Relaxed surfaces of CoGa5B6O18 (P-1)

Miller indices refer to the conventional cell with roughly a = 7.9 Å, b = 7.9 Å, c = 5.4 Å, alpha = 104.1°, beta = 60.8°, gamma = 120.0°. A slab's termination, or an adsorbate's site, needn't be the most stable one. Unless it was free, the lattice is the bulk crystal's, which may come from another functional.

A (11-1) slab with H2O added as an adsorbate (18 B, 3 Co, 15 Ga, 2 H and 55 O atoms), relaxed in r2SCAN with the first 54 atoms held:
93
Lattice="8.398 0 0 -0.9898 11.4772 0 0 0 20.9414" pbc="T T F"
O 6.794 0.132 5.8
O 0.827 3.918 5.788
O 7.146 7.118 5.79
O 3.339 7.729 5.796
O 1.184 11.003 5.793
O 4.711 3.312 5.859
O 2.759 2.057 6.446
O -0.709 9.697 6.446
O 3.709 10.015 6.43
B 6.391 1.206 6.501
O 7.118 2.399 6.511
B 3.536 3.219 6.509
B 0.472 5.004 6.5
O 5.233 5.83 6.505
O 1.235 6.185 6.456
B 6.008 7.009 6.493
B 2.965 8.826 6.475
B 0.053 10.867 6.504
Ga 3.649 0.243 6.671
Ga 0.762 2.299 6.693
Co 6.157 4.097 6.672
Ga 3.236 6.105 6.699
Ga 0.202 7.887 6.671
Ga 5.727 9.956 6.677
O 5.26 1.126 7.341
O 3.077 4.267 7.333
O 5.566 8.08 7.31
O 1.826 8.803 7.318
O 0.622 0.436 7.37
O 7.771 4.98 7.375
O 5.568 3.712 8.388
O 0.901 2.949 8.487
O 3.337 6.807 8.505
O -0.333 7.555 8.481
O 5.866 10.615 8.487
O 2.109 11.347 8.471
Co 0 0 9.221
B 2.692 0.944 9.214
O 7.423 1.681 9.236
Ga 5.438 1.905 9.205
O 3.447 2.092 9.236
B -0.242 2.841 9.231
Ga 2.464 3.818 9.237
B 5.191 4.794 9.158
O 1.482 5.536 9.245
Ga -0.495 5.739 9.221
O 5.926 5.941 9.197
Ga 4.944 7.659 9.204
B 7.65 8.636 9.211
O 3.961 9.385 9.206
Ga 1.97 9.572 9.236
O -0.015 9.796 9.205
B 4.716 10.534 9.228
B 2.217 6.683 9.283
O 4.072 4.663 9.938
O 5.298 0.13 9.971
O 1.542 0.863 9.955
O 7.748 3.921 9.971
O 6.509 8.527 9.957
O 1.841 7.764 10.053
O 5.583 2.673 11.125
O 1.836 3.379 11.134
O -0.384 6.491 11.065
O 4.349 7.201 11.11
O 2.135 10.356 11.114
O 6.785 11.06 11.067
Ga 4.165 5.369 11.736
Ga 6.644 9.195 11.736
Ga 1.688 1.509 11.765
Ga 7.209 3.581 11.767
Co 1.239 7.359 11.846
Ga 3.756 11.222 11.768
B 7.348 0.62 11.936
B 1.426 4.452 11.943
O 2.193 5.621 11.918
B 6.907 6.468 11.909
B 3.878 8.256 11.926
O 0.259 9.095 11.949
O 3.701 1.46 12.012
O 8.112 1.793 12.002
B 4.444 2.647 11.968
O 6.169 5.281 11.994
O 4.665 9.424 11.977
B 1.004 10.275 11.953
O 6.219 0.477 12.649
O 4.069 3.745 12.648
O 2.728 8.184 12.595
O 0.288 4.361 12.677
O 6.569 7.553 12.657
O 0.606 11.354 12.658
H 0.471 5.958 13.578
O 0.633 6.931 13.62
H -0.257 7.34 13.676

A (11-1) slab with H2O added as an adsorbate (18 B, 3 Co, 15 Ga, 2 H and 55 O atoms), relaxed in r2SCAN with the first 54 atoms held:
93
Lattice="8.398 0 0 -0.9898 11.4772 0 0 0 20.9414" pbc="T T F"
O 6.794 0.132 5.8
O 0.827 3.918 5.788
O 7.146 7.118 5.79
O 3.339 7.729 5.796
O 1.184 11.003 5.793
O 4.711 3.312 5.859
O 2.759 2.057 6.446
O -0.709 9.697 6.446
O 3.709 10.015 6.43
B 6.391 1.206 6.501
O 7.118 2.399 6.511
B 3.536 3.219 6.509
B 0.472 5.004 6.5
O 5.233 5.83 6.505
O 1.235 6.185 6.456
B 6.008 7.009 6.493
B 2.965 8.826 6.475
B 0.053 10.867 6.504
Ga 3.649 0.243 6.671
Ga 0.762 2.299 6.693
Co 6.157 4.097 6.672
Ga 3.236 6.105 6.699
Ga 0.202 7.887 6.671
Ga 5.727 9.956 6.677
O 5.26 1.126 7.341
O 3.077 4.267 7.333
O 5.566 8.08 7.31
O 1.826 8.803 7.318
O 0.622 0.436 7.37
O 7.771 4.98 7.375
O 5.568 3.712 8.388
O 0.901 2.949 8.487
O 3.337 6.807 8.505
O -0.333 7.555 8.481
O 5.866 10.615 8.487
O 2.109 11.347 8.471
Co 0 0 9.221
B 2.692 0.944 9.214
O 7.423 1.681 9.236
Ga 5.438 1.905 9.205
O 3.447 2.092 9.236
B -0.242 2.841 9.231
Ga 2.464 3.818 9.237
B 5.191 4.794 9.158
O 1.482 5.536 9.245
Ga -0.495 5.739 9.221
O 5.926 5.941 9.197
Ga 4.944 7.659 9.204
B 7.65 8.636 9.211
O 3.961 9.385 9.206
Ga 1.97 9.572 9.236
O -0.015 9.796 9.205
B 4.716 10.534 9.228
B 2.217 6.683 9.283
O 4.07 4.665 9.937
O 5.292 0.131 9.966
O 1.546 0.855 9.962
O 7.741 3.918 9.961
O 6.52 8.529 9.988
O 1.842 7.762 10.056
O 6.773 11.071 11.021
O 5.576 2.654 11.123
O 1.842 3.387 11.131
O -0.355 6.458 11.06
O 4.319 7.201 11.115
O 2.147 10.351 11.088
Ga 4.168 5.362 11.739
Ga 1.687 1.514 11.753
Ga 7.205 3.588 11.762
Co 1.25 7.357 11.764
Ga 3.757 11.219 11.751
B 7.347 0.627 11.867
O 2.174 5.629 11.944
B 6.936 6.427 11.925
B 3.853 8.248 11.933
O 0.318 9.045 11.918
Ga 6.647 9.173 11.889
B 1.034 10.23 11.925
O 3.689 1.446 12.017
O 8.126 1.778 11.994
B 4.437 2.638 11.965
B 1.399 4.453 11.955
O 6.168 5.247 11.957
O 4.615 9.417 11.999
O 6.225 0.486 12.624
O 4.063 3.732 12.645
O 2.682 8.149 12.591
O 0.265 4.336 12.662
O 6.578 7.484 12.651
O 0.627 11.306 12.657
H -0.683 10.611 13.567
O 6.886 10.076 13.68
H 6.161 10.72 13.783

A (11-1) slab with NH3 added as an adsorbate (18 B, 3 Co, 15 Ga, 3 H, 1 N and 54 O atoms), relaxed in r2SCAN with the first 54 atoms held:
94
Lattice="8.398 0 0 -0.9898 11.4772 0 0 0 20.9414" pbc="T T F"
O 6.794 0.132 5.8
O 0.827 3.918 5.788
O 7.146 7.118 5.79
O 3.339 7.729 5.796
O 1.184 11.003 5.793
O 4.711 3.312 5.859
O 2.759 2.057 6.446
O -0.709 9.697 6.446
O 3.709 10.015 6.43
B 6.391 1.206 6.501
O 7.118 2.399 6.511
B 3.536 3.219 6.509
B 0.472 5.004 6.5
O 5.233 5.83 6.505
O 1.235 6.185 6.456
B 6.008 7.009 6.493
B 2.965 8.826 6.475
B 0.053 10.867 6.504
Ga 3.649 0.243 6.671
Ga 0.762 2.299 6.693
Co 6.157 4.097 6.672
Ga 3.236 6.105 6.699
Ga 0.202 7.887 6.671
Ga 5.727 9.956 6.677
O 5.26 1.126 7.341
O 3.077 4.267 7.333
O 5.566 8.08 7.31
O 1.826 8.803 7.318
O 0.622 0.436 7.37
O 7.771 4.98 7.375
O 5.568 3.712 8.388
O 0.901 2.949 8.487
O 3.337 6.807 8.505
O -0.333 7.555 8.481
O 5.866 10.615 8.487
O 2.109 11.347 8.471
Co 0 0 9.221
B 2.692 0.944 9.214
O 7.423 1.681 9.236
Ga 5.438 1.905 9.205
O 3.447 2.092 9.236
B -0.242 2.841 9.231
Ga 2.464 3.818 9.237
B 5.191 4.794 9.158
O 1.482 5.536 9.245
Ga -0.495 5.739 9.221
O 5.926 5.941 9.197
Ga 4.944 7.659 9.204
B 7.65 8.636 9.211
O 3.961 9.385 9.206
Ga 1.97 9.572 9.236
O -0.015 9.796 9.205
B 4.716 10.534 9.228
B 2.217 6.683 9.283
O 4.073 4.662 9.94
O 5.298 0.131 9.971
O 1.542 0.861 9.956
O 7.746 3.922 9.969
O 1.834 7.766 10.043
O 6.508 8.526 9.955
O 5.582 2.672 11.126
O 1.842 3.38 11.132
O -0.379 6.491 11.087
O 4.335 7.203 11.107
O 2.135 10.353 11.12
O 6.785 11.055 11.067
Ga 4.166 5.366 11.733
Ga 6.644 9.19 11.733
Ga 1.683 1.515 11.761
Ga 7.206 3.583 11.765
Ga 3.755 11.226 11.764
B 7.348 0.615 11.935
O 2.192 5.614 11.942
B 6.907 6.472 11.926
Co 1.234 7.36 11.872
B 3.883 8.257 11.929
O 3.701 1.46 12.015
O 8.11 1.787 11.999
B 4.445 2.646 11.971
B 1.419 4.446 11.951
O 6.166 5.281 12.002
O 0.257 9.104 11.961
O 4.661 9.427 11.972
B 1.001 10.282 11.954
O 2.744 8.176 12.626
O 6.22 0.471 12.653
O 4.073 3.742 12.655
O 0.282 4.332 12.676
O 6.541 7.557 12.65
O 0.609 11.362 12.663
N 0.708 7.008 13.675
H 0.534 6.006 13.773
H -0.14 7.525 13.894
H 1.486 7.307 14.252

A (11-1) slab with NH3 added as an adsorbate (18 B, 3 Co, 15 Ga, 3 H, 1 N and 54 O atoms), relaxed in r2SCAN with the first 54 atoms held:
94
Lattice="8.398 0 0 -0.9898 11.4772 0 0 0 20.9414" pbc="T T F"
O 6.794 0.132 5.8
O 0.827 3.918 5.788
O 7.146 7.118 5.79
O 3.339 7.729 5.796
O 1.184 11.003 5.793
O 4.711 3.312 5.859
O 2.759 2.057 6.446
O -0.709 9.697 6.446
O 3.709 10.015 6.43
B 6.391 1.206 6.501
O 7.118 2.399 6.511
B 3.536 3.219 6.509
B 0.472 5.004 6.5
O 5.233 5.83 6.505
O 1.235 6.185 6.456
B 6.008 7.009 6.493
B 2.965 8.826 6.475
B 0.053 10.867 6.504
Ga 3.649 0.243 6.671
Ga 0.762 2.299 6.693
Co 6.157 4.097 6.672
Ga 3.236 6.105 6.699
Ga 0.202 7.887 6.671
Ga 5.727 9.956 6.677
O 5.26 1.126 7.341
O 3.077 4.267 7.333
O 5.566 8.08 7.31
O 1.826 8.803 7.318
O 0.622 0.436 7.37
O 7.771 4.98 7.375
O 5.568 3.712 8.388
O 0.901 2.949 8.487
O 3.337 6.807 8.505
O -0.333 7.555 8.481
O 5.866 10.615 8.487
O 2.109 11.347 8.471
Co 0 0 9.221
B 2.692 0.944 9.214
O 7.423 1.681 9.236
Ga 5.438 1.905 9.205
O 3.447 2.092 9.236
B -0.242 2.841 9.231
Ga 2.464 3.818 9.237
B 5.191 4.794 9.158
O 1.482 5.536 9.245
Ga -0.495 5.739 9.221
O 5.926 5.941 9.197
Ga 4.944 7.659 9.204
B 7.65 8.636 9.211
O 3.961 9.385 9.206
Ga 1.97 9.572 9.236
O -0.015 9.796 9.205
B 4.716 10.534 9.228
B 2.217 6.683 9.283
O 4.069 4.665 9.936
O 5.291 0.132 9.962
O 1.544 0.858 9.958
O 7.742 3.919 9.961
O 6.522 8.528 9.993
O 1.843 7.762 10.056
O 6.776 11.069 11.032
O 5.574 2.661 11.117
O 1.84 3.386 11.133
O -0.356 6.457 11.058
O 4.317 7.198 11.117
O 2.145 10.346 11.081
Ga 4.166 5.36 11.736
Ga 3.752 11.223 11.744
Ga 1.684 1.511 11.751
Ga 7.207 3.58 11.76
Co 1.247 7.357 11.763
B 7.343 0.625 11.882
O 2.172 5.627 11.946
B 6.938 6.422 11.923
B 3.843 8.247 11.929
O 0.324 9.044 11.932
Ga 6.643 9.199 11.9
B 1.034 10.237 11.926
O 3.691 1.451 12.013
O 8.123 1.779 12.001
B 4.439 2.64 11.963
B 1.398 4.452 11.956
O 6.169 5.244 11.956
O 4.596 9.416 11.989
O 6.214 0.492 12.618
O 4.067 3.734 12.65
O 2.679 8.138 12.601
O 0.263 4.336 12.666
O 6.589 7.478 12.659
O 0.642 11.318 12.65
N 6.812 9.957 13.792
H -0.744 10.534 13.833
H 6.009 10.514 14.061
H 6.904 9.148 14.396

A (11-1) slab (18 B, 3 Co, 15 Ga and 54 O atoms), relaxed in HSE06+D4 with the first 54 atoms held:
90
Lattice="8.398 0 0 -0.9898 11.4772 0 0 0 20.9414" pbc="T T F"
O 6.794 0.132 5.8
O 0.827 3.918 5.788
O 7.146 7.118 5.79
O 3.339 7.729 5.796
O 1.184 11.003 5.793
O 4.711 3.312 5.859
O 2.759 2.057 6.446
O -0.709 9.697 6.446
O 3.709 10.015 6.43
B 6.391 1.206 6.501
O 7.118 2.399 6.511
B 3.536 3.219 6.509
B 0.472 5.004 6.5
O 5.233 5.83 6.505
O 1.235 6.185 6.456
B 6.008 7.009 6.493
B 2.965 8.826 6.475
B 0.053 10.867 6.504
Ga 3.649 0.243 6.671
Ga 0.762 2.299 6.693
Co 6.157 4.097 6.672
Ga 3.236 6.105 6.699
Ga 0.202 7.887 6.671
Ga 5.727 9.956 6.677
O 5.26 1.126 7.341
O 3.077 4.267 7.333
O 5.566 8.08 7.31
O 1.826 8.803 7.318
O 0.622 0.436 7.37
O 7.771 4.98 7.375
O 5.568 3.712 8.388
O 0.901 2.949 8.487
O 3.337 6.807 8.505
O -0.333 7.555 8.481
O 5.866 10.615 8.487
O 2.109 11.347 8.471
Co 0 0 9.221
B 2.692 0.944 9.214
O 7.423 1.681 9.236
Ga 5.438 1.905 9.205
O 3.447 2.092 9.236
B -0.242 2.841 9.231
Ga 2.464 3.818 9.237
B 5.191 4.794 9.158
O 1.482 5.536 9.245
Ga -0.495 5.739 9.221
O 5.926 5.941 9.197
Ga 4.944 7.659 9.204
B 7.65 8.636 9.211
O 3.961 9.385 9.206
Ga 1.97 9.572 9.236
O -0.015 9.796 9.205
B 4.716 10.534 9.228
B 2.217 6.683 9.283
O 1.537 0.86 9.94
O 7.741 3.923 9.95
O 4.07 4.672 9.926
O 6.508 8.527 9.944
O 5.299 0.131 9.959
O 1.836 7.763 10.046
O 6.791 11.045 11.045
O 5.58 2.677 11.106
O 1.84 3.401 11.117
O -0.359 6.505 11.058
O 4.328 7.211 11.095
O 2.146 10.355 11.084
Ga 1.677 1.524 11.74
Ga 7.201 3.594 11.747
Ga 4.168 5.376 11.716
Co 1.248 7.385 11.747
Ga 6.643 9.181 11.724
Ga 3.756 11.237 11.747
B 7.355 0.612 11.907
B 4.439 2.654 11.941
B 1.394 4.474 11.924
O 2.161 5.654 11.911
B 6.933 6.477 11.921
B 3.865 8.262 11.908
O 0.294 9.078 11.906
B 1.015 10.271 11.917
O 3.698 1.47 11.986
O 8.114 1.779 11.967
O 6.174 5.3 11.959
O 4.643 9.419 11.97
O 2.689 8.165 12.55
O 6.226 0.47 12.614
O 4.071 3.754 12.614
O 0.258 4.356 12.623
O 6.581 7.565 12.626
O 0.613 11.347 12.61

A (11-1) slab with H2O added as an adsorbate (18 B, 3 Co, 15 Ga, 2 H and 55 O atoms), relaxed in HSE06+D4 with the first 54 atoms held:
93
Lattice="8.398 0 0 -0.9898 11.4772 0 0 0 20.9414" pbc="T T F"
O 6.794 0.132 5.8
O 0.827 3.918 5.788
O 7.146 7.118 5.79
O 3.339 7.729 5.796
O 1.184 11.003 5.793
O 4.711 3.312 5.859
O 2.759 2.057 6.446
O -0.709 9.697 6.446
O 3.709 10.015 6.43
B 6.391 1.206 6.501
O 7.118 2.399 6.511
B 3.536 3.219 6.509
B 0.472 5.004 6.5
O 5.233 5.83 6.505
O 1.235 6.185 6.456
B 6.008 7.009 6.493
B 2.965 8.826 6.475
B 0.053 10.867 6.504
Ga 3.649 0.243 6.671
Ga 0.762 2.299 6.693
Co 6.157 4.097 6.672
Ga 3.236 6.105 6.699
Ga 0.202 7.887 6.671
Ga 5.727 9.956 6.677
O 5.26 1.126 7.341
O 3.077 4.267 7.333
O 5.566 8.08 7.31
O 1.826 8.803 7.318
O 0.622 0.436 7.37
O 7.771 4.98 7.375
O 5.568 3.712 8.388
O 0.901 2.949 8.487
O 3.337 6.807 8.505
O -0.333 7.555 8.481
O 5.866 10.615 8.487
O 2.109 11.347 8.471
Co 0 0 9.221
B 2.692 0.944 9.214
O 7.423 1.681 9.236
Ga 5.438 1.905 9.205
O 3.447 2.092 9.236
B -0.242 2.841 9.231
Ga 2.464 3.818 9.237
B 5.191 4.794 9.158
O 1.482 5.536 9.245
Ga -0.495 5.739 9.221
O 5.926 5.941 9.197
Ga 4.944 7.659 9.204
B 7.65 8.636 9.211
O 3.961 9.385 9.206
Ga 1.97 9.572 9.236
O -0.015 9.796 9.205
B 4.716 10.534 9.228
B 2.217 6.683 9.283
O 1.537 0.861 9.941
O 4.071 4.666 9.928
O 6.509 8.528 9.947
O 5.298 0.131 9.96
O 7.748 3.921 9.96
O 1.839 7.762 10.045
O 6.789 11.064 11.042
O 5.581 2.676 11.109
O 1.836 3.382 11.12
O -0.38 6.496 11.052
O 4.349 7.203 11.099
O 2.135 10.358 11.1
Ga 1.686 1.51 11.742
Ga 7.207 3.584 11.747
Ga 4.163 5.372 11.713
Ga 6.644 9.198 11.715
Ga 3.755 11.225 11.748
Co 1.238 7.361 11.824
B 7.349 0.624 11.907
B 4.442 2.648 11.944
B 1.425 4.457 11.92
O 2.186 5.625 11.893
B 6.908 6.469 11.887
B 3.875 8.26 11.905
O 0.262 9.095 11.922
B 1.001 10.273 11.93
O 3.701 1.465 11.989
O 8.11 1.793 11.977
O 6.173 5.286 11.971
O 4.663 9.423 11.958
O 6.223 0.475 12.617
O 4.072 3.748 12.619
O 0.288 4.362 12.649
O 6.576 7.555 12.631
O 2.721 8.181 12.561
O 0.606 11.354 12.628
H 0.478 5.958 13.551
O 0.623 6.931 13.582
H -0.27 7.328 13.639

A (11-1) slab with NH3 added as an adsorbate (18 B, 3 Co, 15 Ga, 3 H, 1 N and 54 O atoms), relaxed in HSE06+D4 with the first 54 atoms held:
94
Lattice="8.398 0 0 -0.9898 11.4772 0 0 0 20.9414" pbc="T T F"
O 6.794 0.132 5.8
O 0.827 3.918 5.788
O 7.146 7.118 5.79
O 3.339 7.729 5.796
O 1.184 11.003 5.793
O 4.711 3.312 5.859
O 2.759 2.057 6.446
O -0.709 9.697 6.446
O 3.709 10.015 6.43
B 6.391 1.206 6.501
O 7.118 2.399 6.511
B 3.536 3.219 6.509
B 0.472 5.004 6.5
O 5.233 5.83 6.505
O 1.235 6.185 6.456
B 6.008 7.009 6.493
B 2.965 8.826 6.475
B 0.053 10.867 6.504
Ga 3.649 0.243 6.671
Ga 0.762 2.299 6.693
Co 6.157 4.097 6.672
Ga 3.236 6.105 6.699
Ga 0.202 7.887 6.671
Ga 5.727 9.956 6.677
O 5.26 1.126 7.341
O 3.077 4.267 7.333
O 5.566 8.08 7.31
O 1.826 8.803 7.318
O 0.622 0.436 7.37
O 7.771 4.98 7.375
O 5.568 3.712 8.388
O 0.901 2.949 8.487
O 3.337 6.807 8.505
O -0.333 7.555 8.481
O 5.866 10.615 8.487
O 2.109 11.347 8.471
Co 0 0 9.221
B 2.692 0.944 9.214
O 7.423 1.681 9.236
Ga 5.438 1.905 9.205
O 3.447 2.092 9.236
B -0.242 2.841 9.231
Ga 2.464 3.818 9.237
B 5.191 4.794 9.158
O 1.482 5.536 9.245
Ga -0.495 5.739 9.221
O 5.926 5.941 9.197
Ga 4.944 7.659 9.204
B 7.65 8.636 9.211
O 3.961 9.385 9.206
Ga 1.97 9.572 9.236
O -0.015 9.796 9.205
B 4.716 10.534 9.228
B 2.217 6.683 9.283
O 1.537 0.859 9.941
O 4.072 4.665 9.929
O 6.508 8.527 9.944
O 5.298 0.131 9.96
O 7.746 3.922 9.958
O 1.833 7.764 10.034
O 6.788 11.06 11.04
O 5.579 2.676 11.108
O 1.84 3.381 11.115
O -0.376 6.497 11.07
O 4.333 7.205 11.095
O 2.134 10.357 11.103
Ga 1.68 1.517 11.736
Ga 7.203 3.586 11.743
Ga 4.162 5.37 11.708
Ga 6.644 9.194 11.709
Ga 3.754 11.228 11.742
Co 1.231 7.364 11.842
B 7.347 0.618 11.905
B 4.442 2.649 11.945
B 1.416 4.449 11.924
O 2.182 5.617 11.913
B 6.907 6.475 11.901
B 3.878 8.26 11.908
O 0.259 9.106 11.929
B 0.998 10.283 11.928
O 3.701 1.466 11.992
O 8.107 1.786 11.971
O 6.17 5.287 11.976
O 4.657 9.425 11.951
O 6.221 0.47 12.618
O 4.075 3.748 12.623
O 0.28 4.331 12.646
O 6.545 7.562 12.62
O 2.734 8.173 12.591
O 0.608 11.364 12.631
N 0.697 7.017 13.633
H 0.558 6.012 13.737
H -0.174 7.501 13.83
H 1.45 7.359 14.216
